Relaxed structures: P63mc CdS(0001)B on F-43m InAs(111)A

4 cells of CdS(0001)B on 4 of InAs(111)A, with [11-20] along [10-1]; the film is strained by +3.8% and +3.8% in the plane and −3.7% along its normal. The learned potential PET-MAD placed the film on the substrate, for up to three pairs of terminations. DFT then relaxed up to 6 Å on each side of the interface, with the rest of the substrate held and the rest of the film rigid, and the same atoms of each slab alone.

The interface (28 As, 28 Cd, 28 In and 28 S atoms), relaxed in r2SCAN+rVV10:
112
Lattice="8.6093 0 0 -4.3047 7.4559 0 0 0 60.48" pbc="T T F"
In 0.003 7.455 7.546
As 0 2.475 8.576
As 4.303 2.349 9.055
As -2.032 6.274 9.056
As 2.045 6.272 9.053
In -2.024 3.646 9.749
In 0.004 0.141 9.752
In 2.021 3.648 9.754
In 0.009 7.454 10.396
As -2.154 3.729 12.451
As 2.155 3.73 12.453
As 4.305 7.451 12.451
As 4.305 0.002 12.884
In 2.152 1.243 13.411
In 6.457 1.243 13.411
In 0 4.971 13.411
In 4.305 4.971 13.411
As 2.152 1.243 16.047
As 6.457 1.243 16.047
As 0 4.971 16.047
As 4.305 4.971 16.047
In 0 2.485 16.925
In 4.305 2.485 16.925
In -2.152 6.213 16.925
In 2.152 6.213 16.925
As 0 2.485 19.561
As 4.305 2.485 19.561
As -2.152 6.213 19.561
As 2.152 6.213 19.561
In 0 0 20.44
In 4.305 0 20.44
In -2.152 3.728 20.44
In 2.152 3.728 20.44
As 0 0 23.076
As 4.305 0 23.076
As -2.152 3.728 23.076
As 2.152 3.728 23.076
In 2.152 1.243 23.955
In 6.457 1.243 23.955
In 0 4.971 23.955
In 4.305 4.971 23.955
As 2.149 1.247 26.587
As 6.459 1.248 26.585
As -0.001 4.975 26.574
As 4.304 4.979 26.585
In 4.303 2.493 27.441
In -0.001 2.498 27.454
In -2.147 6.216 27.454
In 2.145 6.217 27.453
As 0 2.457 30.081
As 4.305 2.496 30.091
As -2.186 6.244 30.082
As 2.189 6.244 30.08
In -2.116 3.76 30.793
In 2.117 3.76 30.792
In 0.002 7.425 30.794
Cd 0.001 0.012 30.915
S 4.31 0.014 33.375
S -2.154 3.736 33.374
S 2.158 3.737 33.371
S 0.002 0.01 33.488
Cd 2.149 1.25 34.113
Cd 6.466 1.25 34.116
Cd 0.002 4.981 34.094
Cd 4.306 4.988 34.116
S 0.009 4.98 36.631
S 2.165 1.257 36.653
S 6.461 1.256 36.652
S 4.312 4.975 36.653
Cd 0.008 0.011 37.332
Cd 4.313 0.011 37.332
Cd -2.144 3.739 37.332
Cd 2.16 3.739 37.332
S 0.007 0.009 39.89
S 4.312 0.009 39.89
S -2.145 3.738 39.89
S 2.159 3.738 39.89
Cd 2.159 1.253 40.588
Cd 6.464 1.253 40.588
Cd 0.007 4.981 40.588
Cd 4.311 4.981 40.588
S 2.161 1.254 43.144
S 6.465 1.254 43.144
S 0.009 4.982 43.144
S 4.313 4.982 43.144
Cd 0.008 0.011 43.842
Cd 4.313 0.011 43.842
Cd -2.144 3.739 43.842
Cd 2.16 3.739 43.842
S 0.007 0.009 46.4
S 4.312 0.009 46.4
S -2.145 3.738 46.4
S 2.159 3.738 46.4
Cd 2.159 1.253 47.098
Cd 6.464 1.253 47.098
Cd 0.007 4.981 47.098
Cd 4.311 4.981 47.098
S 6.464 1.256 49.602
S 2.162 1.246 49.662
S -0.005 4.99 49.661
S 4.323 4.99 49.661
Cd 2.159 3.744 50.291
Cd 4.371 0.046 50.412
Cd 8.562 0.047 50.404
Cd 6.464 3.675 50.411
S 4.398 0.065 52.934
S 8.52 0.071 52.925
Cd 2.153 1.121 52.911
S 6.459 3.638 52.932
S 2.158 3.746 52.878
Cd -0.122 5.054 52.919
Cd 4.435 5.063 52.915

The strained slab of P63mc CdS(0001)B alone (28 Cd and 28 S atoms), relaxed in r2SCAN+rVV10:
56
Lattice="8.6093 0 0 -4.3047 7.4559 0 0 0 33.6" pbc="T T F"
Cd 0.008 2.492 6.565
S 4.311 0.009 7.233
S 0.008 0.123 7.42
S -2.045 3.678 7.415
S 2.059 3.68 7.416
Cd 4.317 4.976 7.965
Cd 2.348 1.144 8.255
Cd 6.28 1.139 8.255
Cd 0.011 5.195 8.254
S 4.313 4.981 10.536
S 2.167 1.249 10.761
S 6.459 1.249 10.761
S 0.008 4.989 10.76
Cd 0.008 0.011 11.393
Cd 4.313 0.011 11.393
Cd -2.144 3.739 11.393
Cd 2.16 3.739 11.393
S 0.007 0.009 13.95
S 4.312 0.009 13.95
S -2.145 3.738 13.95
S 2.159 3.738 13.95
Cd 2.159 1.253 14.648
Cd 6.464 1.253 14.648
Cd 0.007 4.981 14.648
Cd 4.311 4.981 14.648
S 2.161 1.254 17.205
S 6.465 1.254 17.205
S 0.009 4.982 17.205
S 4.313 4.982 17.205
Cd 0.008 0.011 17.903
Cd 4.313 0.011 17.903
Cd -2.144 3.739 17.903
Cd 2.16 3.739 17.903
S 0.007 0.009 20.46
S 4.312 0.009 20.46
S -2.145 3.738 20.46
S 2.159 3.738 20.46
Cd 2.159 1.253 21.159
Cd 6.464 1.253 21.159
Cd 0.007 4.981 21.159
Cd 4.311 4.981 21.159
S 2.162 1.246 23.722
S 6.464 1.256 23.663
S -0.005 4.99 23.722
S 4.323 4.99 23.721
Cd 2.159 3.744 24.351
Cd 4.371 0.046 24.473
Cd 8.562 0.047 24.464
Cd 6.464 3.675 24.471
S 2.158 3.746 26.938
S 4.398 0.065 26.994
S 8.52 0.071 26.985
Cd 2.153 1.121 26.971
S 6.459 3.638 26.993
Cd -0.122 5.054 26.979
Cd 4.435 5.063 26.975

The interface (28 As, 28 Cd, 28 In and 28 S atoms), relaxed in r2SCAN+rVV10:
112
Lattice="8.6093 0 0 -4.3047 7.4559 0 0 0 61.44" pbc="T T F"
As 4.307 2.415 6.849
As -2.089 6.244 6.848
As 2.097 6.245 6.849
In 2.574 3.971 8.026
In 6.053 3.959 8.017
In 4.309 6.977 8.017
In 0.003 7.455 8.014
As 0 0.017 10.609
As -2.137 3.715 10.613
As 2.136 3.714 10.615
As 0 7.451 10.644
In 2.167 1.229 11.497
In 6.443 1.23 11.498
In -0.002 4.984 11.498
In 4.304 4.97 11.508
As 2.152 1.243 14.133
As 6.457 1.243 14.133
As 0 4.971 14.133
As 4.305 4.971 14.133
In 0 2.485 15.012
In 4.305 2.485 15.012
In -2.152 6.213 15.012
In 2.152 6.213 15.012
As 0 2.485 17.648
As 4.305 2.485 17.648
As -2.152 6.213 17.648
As 2.152 6.213 17.648
In 0 0 18.527
In 4.305 0 18.527
In -2.152 3.728 18.527
In 2.152 3.728 18.527
As 0 0 21.163
As 4.305 0 21.163
As -2.152 3.728 21.163
As 2.152 3.728 21.163
In 2.152 1.243 22.041
In 6.457 1.243 22.041
In 0 4.971 22.041
In 4.305 4.971 22.041
As 2.152 1.243 24.677
As 6.457 1.243 24.677
As 0 4.971 24.677
As 4.305 4.971 24.677
In -0.005 2.482 25.536
In 4.311 2.482 25.536
In 2.153 6.219 25.536
In -2.152 6.213 25.554
As 0.005 2.497 28.174
As 4.299 2.497 28.173
As -2.153 6.222 28.216
As 2.152 6.216 28.174
In 4.319 0.017 29.024
In 8.595 0.017 29.023
In 6.457 3.721 29.024
In 2.153 3.736 29.066
S -0.002 0.014 31.56
S 4.301 0.013 31.562
S -2.153 3.744 31.561
As 2.152 3.742 31.612
Cd 2.152 1.277 32.308
Cd 6.456 1.257 32.288
Cd 0.019 4.974 32.309
Cd 4.288 4.974 32.308
S 6.456 1.261 34.831
S 2.151 1.24 34.875
S -0.017 4.998 34.876
S 4.321 4.998 34.874
Cd -0.001 0.018 35.546
Cd 4.302 0.018 35.546
Cd -2.154 3.748 35.546
Cd 2.151 3.746 35.52
S 0.003 0.016 38.099
S 4.308 0.016 38.099
S -2.149 3.744 38.099
S 2.156 3.744 38.099
Cd 2.155 1.259 38.797
Cd 6.46 1.259 38.797
Cd 0.003 4.987 38.797
Cd 4.308 4.987 38.797
S 2.154 1.259 41.354
S 6.458 1.259 41.354
S 0.001 4.987 41.354
S 4.306 4.987 41.354
Cd 0.002 0.017 42.053
Cd 4.307 0.017 42.053
Cd -2.15 3.745 42.053
Cd 2.154 3.745 42.053
S 0.003 0.016 44.609
S 4.308 0.016 44.609
S -2.149 3.744 44.609
S 2.156 3.744 44.609
Cd 2.155 1.259 45.307
Cd 6.46 1.259 45.307
Cd 0.003 4.987 45.307
Cd 4.308 4.987 45.307
S 2.154 1.259 47.864
S 6.458 1.259 47.864
S 0.001 4.987 47.864
S 4.306 4.987 47.864
Cd 4.307 0.016 48.462
Cd 2.192 3.765 48.494
Cd 6.42 3.765 48.496
Cd 4.306 7.429 48.495
S 4.304 0.019 51.102
Cd 2.095 1.297 51.118
Cd 6.511 1.294 51.115
S 2.224 3.788 51.075
S 6.392 3.783 51.075
Cd 0 4.921 51.111
S 4.306 7.401 51.073
Cd 4.306 4.996 52.284
S 4.356 5.016 54.611

The strained slab of P63mc CdS(0001)B alone (28 Cd and 28 S atoms), relaxed in r2SCAN+rVV10:
56
Lattice="8.6093 0 0 -4.3047 7.4559 0 0 0 38.4" pbc="T T F"
S 4.353 0.052 7.619
S 8.557 0.052 7.621
S 6.455 3.693 7.617
Cd 2.151 0.742 8.489
Cd 6.456 1.265 8.487
Cd -0.456 5.255 8.49
Cd 4.758 5.254 8.491
S 2.152 1.276 10.979
S 0.007 4.991 10.979
S 4.298 4.991 10.98
S 6.457 1.267 11.05
Cd -0.01 0.031 11.693
Cd 4.312 0.031 11.693
Cd -2.154 3.742 11.693
Cd 2.151 3.753 11.694
S 0.006 0.02 14.243
S 4.311 0.02 14.243
S -2.146 3.748 14.243
S 2.159 3.748 14.243
Cd 2.158 1.263 14.941
Cd 6.463 1.263 14.941
Cd 0.006 4.991 14.941
Cd 4.31 4.991 14.941
S 2.157 1.263 17.499
S 6.461 1.263 17.499
S 0.004 4.991 17.499
S 4.309 4.991 17.499
Cd 0.005 0.022 18.197
Cd 4.309 0.022 18.197
Cd -2.147 3.749 18.197
Cd 2.157 3.749 18.197
S 0.006 0.02 20.754
S 4.311 0.02 20.754
S -2.146 3.748 20.754
S 2.159 3.748 20.754
Cd 2.158 1.263 21.452
Cd 6.463 1.263 21.452
Cd 0.006 4.991 21.452
Cd 4.31 4.991 21.452
S 2.157 1.263 24.009
S 6.461 1.263 24.009
S 0.004 4.991 24.009
S 4.309 4.991 24.009
Cd 4.31 0.02 24.607
Cd 2.194 3.769 24.639
Cd 6.423 3.769 24.641
Cd 4.309 7.433 24.64
S 4.307 0.023 27.247
S 2.227 3.792 27.22
S 6.395 3.788 27.22
S 4.308 7.406 27.218
Cd 2.098 1.301 27.263
Cd 6.514 1.298 27.26
Cd 0.003 4.926 27.255
Cd 4.309 5 28.429
S 4.359 5.021 30.756

The interface (28 As, 28 Cd, 28 In and 28 S atoms), relaxed in r2SCAN+rVV10:
112
Lattice="8.6093 0 0 -4.3047 7.4559 0 0 0 60.48" pbc="T T F"
As 4.307 2.415 7.304
As -2.089 6.244 7.303
As 2.097 6.245 7.304
In 2.574 3.971 8.48
In 6.053 3.959 8.472
In 4.309 6.977 8.472
In 0.003 7.455 8.469
As 0 0.017 11.064
As -2.137 3.715 11.068
As 2.136 3.714 11.07
As 0 7.451 11.099
In 2.167 1.229 11.952
In 6.443 1.23 11.952
In -0.002 4.984 11.953
In 4.304 4.97 11.963
As 2.152 1.243 14.588
As 6.457 1.243 14.588
As 0 4.971 14.588
As 4.305 4.971 14.588
In 0 2.485 15.467
In 4.305 2.485 15.467
In -2.152 6.213 15.467
In 2.152 6.213 15.467
As 0 2.485 18.103
As 4.305 2.485 18.103
As -2.152 6.213 18.103
As 2.152 6.213 18.103
In 0 0 18.981
In 4.305 0 18.981
In -2.152 3.728 18.981
In 2.152 3.728 18.981
As 0 0 21.617
As 4.305 0 21.617
As -2.152 3.728 21.617
As 2.152 3.728 21.617
In 2.152 1.243 22.496
In 6.457 1.243 22.496
In 0 4.971 22.496
In 4.305 4.971 22.496
As 2.152 1.243 25.132
As 6.457 1.243 25.132
As 0 4.971 25.132
As 4.305 4.971 25.132
In -0.001 2.498 25.927
In -2.157 6.207 25.989
In 2.159 6.208 25.999
In 4.306 2.5 26.12
As 0.003 2.125 28.47
As -2.177 6.103 28.624
As 2.17 6.091 28.637
As 4.316 2.593 28.902
In -0.005 7.445 29.071
In 1.877 3.631 29.539
In -1.847 3.654 29.554
In 4.3 7.189 29.798
As 0.042 3.569 31.54
Cd 0.034 0.985 32.141
S 4.427 4.283 33.39
S 2.168 0.603 33.646
S 0.111 4.362 33.689
S 6.668 0.599 33.776
Cd 0.097 6.936 34.263
Cd 2.434 3.057 34.364
Cd 6.403 3.076 34.397
Cd 4.449 6.529 34.522
S 0.125 6.815 36.835
S 2.286 3.097 36.903
S 6.584 3.1 36.929
S 4.439 6.802 37.006
Cd 2.284 0.601 37.613
Cd 6.589 0.601 37.613
Cd 0.132 4.329 37.613
Cd 4.436 4.329 37.613
S 2.283 0.601 40.17
S 6.587 0.601 40.17
S 0.13 4.329 40.17
S 4.435 4.329 40.17
Cd 2.283 3.087 40.869
Cd 6.588 3.087 40.869
Cd 0.131 6.815 40.869
Cd 4.436 6.815 40.869
S 2.285 3.086 43.425
S 6.589 3.086 43.425
S 0.132 6.814 43.425
S 4.437 6.814 43.425
Cd 2.284 0.601 44.123
Cd 6.589 0.601 44.123
Cd 0.132 4.329 44.123
Cd 4.436 4.329 44.123
S 2.283 0.601 46.681
S 6.587 0.601 46.681
S 0.13 4.329 46.681
S 4.435 4.329 46.681
Cd 2.283 3.087 47.379
Cd 6.588 3.087 47.379
Cd 0.131 6.815 47.379
Cd 4.436 6.815 47.379
S 2.285 3.102 49.942
S 6.59 3.089 49.883
S 0.144 6.81 49.942
S 4.43 6.809 49.942
Cd 2.288 0.605 50.572
Cd 6.593 0.667 50.685
Cd 0.076 4.298 50.692
Cd 4.496 4.296 50.693
S 2.289 0.607 53.159
S 6.592 0.715 53.206
Cd 2.282 3.235 53.2
S 0.042 4.284 53.213
S 4.526 4.282 53.215
Cd 0.263 6.749 53.196
Cd 4.318 6.754 53.192
